Relaxed structures: Fm-3m Ir(111) on R-3c IrF3(01-12)

4 cells of Ir(111) on 1 of IrF3(01-12), with [1-21] along [2-1-10]; the film is strained by +4.1% and −1.5% in the plane and −0.6% along its normal. The learned potential PET-MAD placed the film on the substrate, for up to three pairs of terminations. DFT then relaxed up to 6 Å on each side of the interface, with the rest of the substrate held and the rest of the film rigid, and the same atoms of each slab alone.

The interface (F36Ir36), relaxed in r2SCAN+rVV10:
72
Lattice="4.8882 0 0 0 5.3411 0 0 0 48" pbc="T T F"
F 3.962 2.572 7.148
F 0.706 0.537 8.138
F 1.525 3.2 8.161
Ir 4.795 2.254 8.838
Ir 2.336 4.909 8.835
F 3.151 1.306 9.467
F 4.015 3.982 9.47
F 0.826 1.972 10.651
F 1.572 4.66 10.65
F 4.098 0.012 11.81
F 3.241 2.683 11.814
Ir 0 1.739 12.458
Ir 2.449 4.412 12.453
F 1.655 0.795 13.1
F 0.789 3.466 13.1
F 4.023 1.518 14.26
F 3.309 4.189 14.26
F 1.655 2.24 15.421
F 0.789 4.911 15.421
Ir 0 1.301 16.058
Ir 2.444 3.972 16.058
F 3.234 0.362 16.694
F 4.099 3.032 16.694
F 0.865 1.084 17.855
F 1.579 3.755 17.855
F 3.234 1.807 19.015
F 4.099 4.477 19.015
Ir 0 0.867 19.651
Ir 2.444 3.538 19.651
F 0.789 2.599 20.288
F 1.655 5.269 20.288
F 4.023 0.651 21.449
F 3.309 3.321 21.449
F 1.655 1.373 22.61
F 0.789 4.044 22.61
Ir 2.436 3.102 23.246
Ir 0.016 0.431 23.251
F 3.207 4.864 23.812
F 4.119 2.183 23.852
F 0.948 0.203 24.999
F 1.574 2.84 25.075
F 4.102 3.917 25.979
F 3.63 0.988 26.102
Ir 2.775 2.658 26.683
Ir 0.206 5.311 27.038
F 1.837 4.222 27.589
F 1.534 1.385 27.683
F 4.275 2.557 27.947
Ir 4.454 5.282 29.774
Ir 1.965 1.293 29.947
Ir 1.976 3.979 29.938
Ir 4.4 2.623 29.971
Ir 0.347 1.288 32.062
Ir 2.787 2.638 32.072
Ir 0.35 3.973 32.051
Ir 2.812 5.311 32.056
Ir 3.647 1.296 34.249
Ir 1.199 2.633 34.256
Ir 3.651 3.966 34.251
Ir 1.204 5.303 34.275
Ir 2.037 1.296 36.466
Ir 4.481 2.632 36.466
Ir 2.037 3.967 36.466
Ir 4.481 5.302 36.466
Ir 0.428 1.296 38.652
Ir 2.873 2.631 38.652
Ir 0.428 3.966 38.652
Ir 2.873 5.302 38.652
Ir 3.716 1.293 40.793
Ir 1.272 2.628 40.793
Ir 3.716 3.964 40.793
Ir 1.272 5.299 40.793

The strained slab of Fm-3m Ir(111) alone (Ir24), relaxed in r2SCAN+rVV10:
24
Lattice="4.8882 0 0 0 5.3411 0 0 0 24" pbc="T T F"
Ir 1.914 1.292 6.568
Ir 4.358 2.627 6.568
Ir 1.914 3.962 6.568
Ir 4.358 5.297 6.568
Ir 0.337 1.291 8.717
Ir 2.781 2.627 8.717
Ir 0.337 3.962 8.717
Ir 2.781 5.297 8.717
Ir 3.618 1.292 10.903
Ir 1.174 2.627 10.903
Ir 3.618 3.963 10.903
Ir 1.174 5.298 10.903
Ir 1.994 1.293 13.111
Ir 4.438 2.628 13.111
Ir 1.994 3.964 13.111
Ir 4.438 5.299 13.111
Ir 0.386 1.292 15.298
Ir 2.83 2.628 15.298
Ir 0.386 3.963 15.298
Ir 2.83 5.298 15.298
Ir 3.674 1.29 17.438
Ir 1.229 2.625 17.438
Ir 3.674 3.961 17.438
Ir 1.229 5.296 17.438
